Relaxed point defects in Ag2ZnSiTe4 (I-42m)

Each is one defect in a periodic cell, named by the atoms that it adds and removes. Nearby atoms may have rearranged, and its site needn't be the most stable one. Unless it was free, the lattice is the bulk crystal's, which may come from another functional.

One Te vacancy (Ag16Si8Te31Zn8), relaxed in r2SCAN+rVV10:
63
Lattice="-12.0939 0 0 0 -12.0939 0 18.1409 18.1409 12.875" pbc="T T T"
Si -9.064 -9.065 0.019
Zn 0.018 -6.147 0.048
Si -3.017 -3.015 0.002
Zn -6.145 0.028 0.054
Zn 0.063 0.067 0.107
Te -4.495 -7.647 1.449
Te -7.629 -4.464 1.446
Te -1.556 -4.479 1.499
Te -4.513 -1.589 1.501
Te 1.779 -1.431 1.547
Te -1.433 1.791 1.546
Te 1.432 -7.838 1.555
Te -7.837 1.435 1.554
Ag 2.913 -6.096 3.014
Ag -2.935 0.06 3.008
Ag 0.082 -2.925 3.06
Ag -6.105 2.892 3.051
Ag -2.967 -6.167 3.201
Ag -6.21 -2.943 3.282
Te -4.569 -4.576 4.82
Te 1.473 -4.577 4.832
Te -1.395 -1.375 4.826
Te 4.374 -1.156 4.831
Te -4.547 1.453 4.827
Te -1.212 4.418 4.82
Te 4.65 4.658 4.766
Ag 0.608 2.368 5.299
Ag 2.477 0.635 6.214
Zn -2.973 -2.965 6.297
Zn 3.04 -2.996 6.335
Si 6.096 0.018 6.327
Si 0.047 6.068 6.347
Si 0.007 0.076 6.376
Zn -2.982 3.012 6.353
Zn 3.151 3.251 6.36
Si 6.071 6.077 6.356
Te 7.532 4.603 7.841
Te 10.625 7.484 7.817
Te 7.471 10.6 7.83
Te 10.562 1.39 7.942
Te 4.667 1.538 7.866
Te 1.462 4.597 7.9
Te 4.616 7.538 7.85
Te 1.325 10.526 7.912
Ag 2.984 12.087 9.455
Ag 12.078 2.963 9.597
Ag 9.089 6.045 9.633
Ag 3.083 6.071 9.611
Ag 6.107 3.181 9.72
Ag 11.973 8.92 9.741
Ag 6.026 9.095 9.674
Ag 8.949 12.025 9.661
Te 10.531 4.444 11.336
Te 7.64 7.637 11.338
Te 4.411 10.564 11.326
Te 13.723 13.671 11.321
Te 13.659 7.547 11.392
Te 10.509 10.549 11.373
Te 7.558 13.639 11.389
Te 4.495 4.56 11.454
Si 15.137 9.037 12.848
Zn 12.121 12.124 12.832
Si 9.024 15.143 12.851
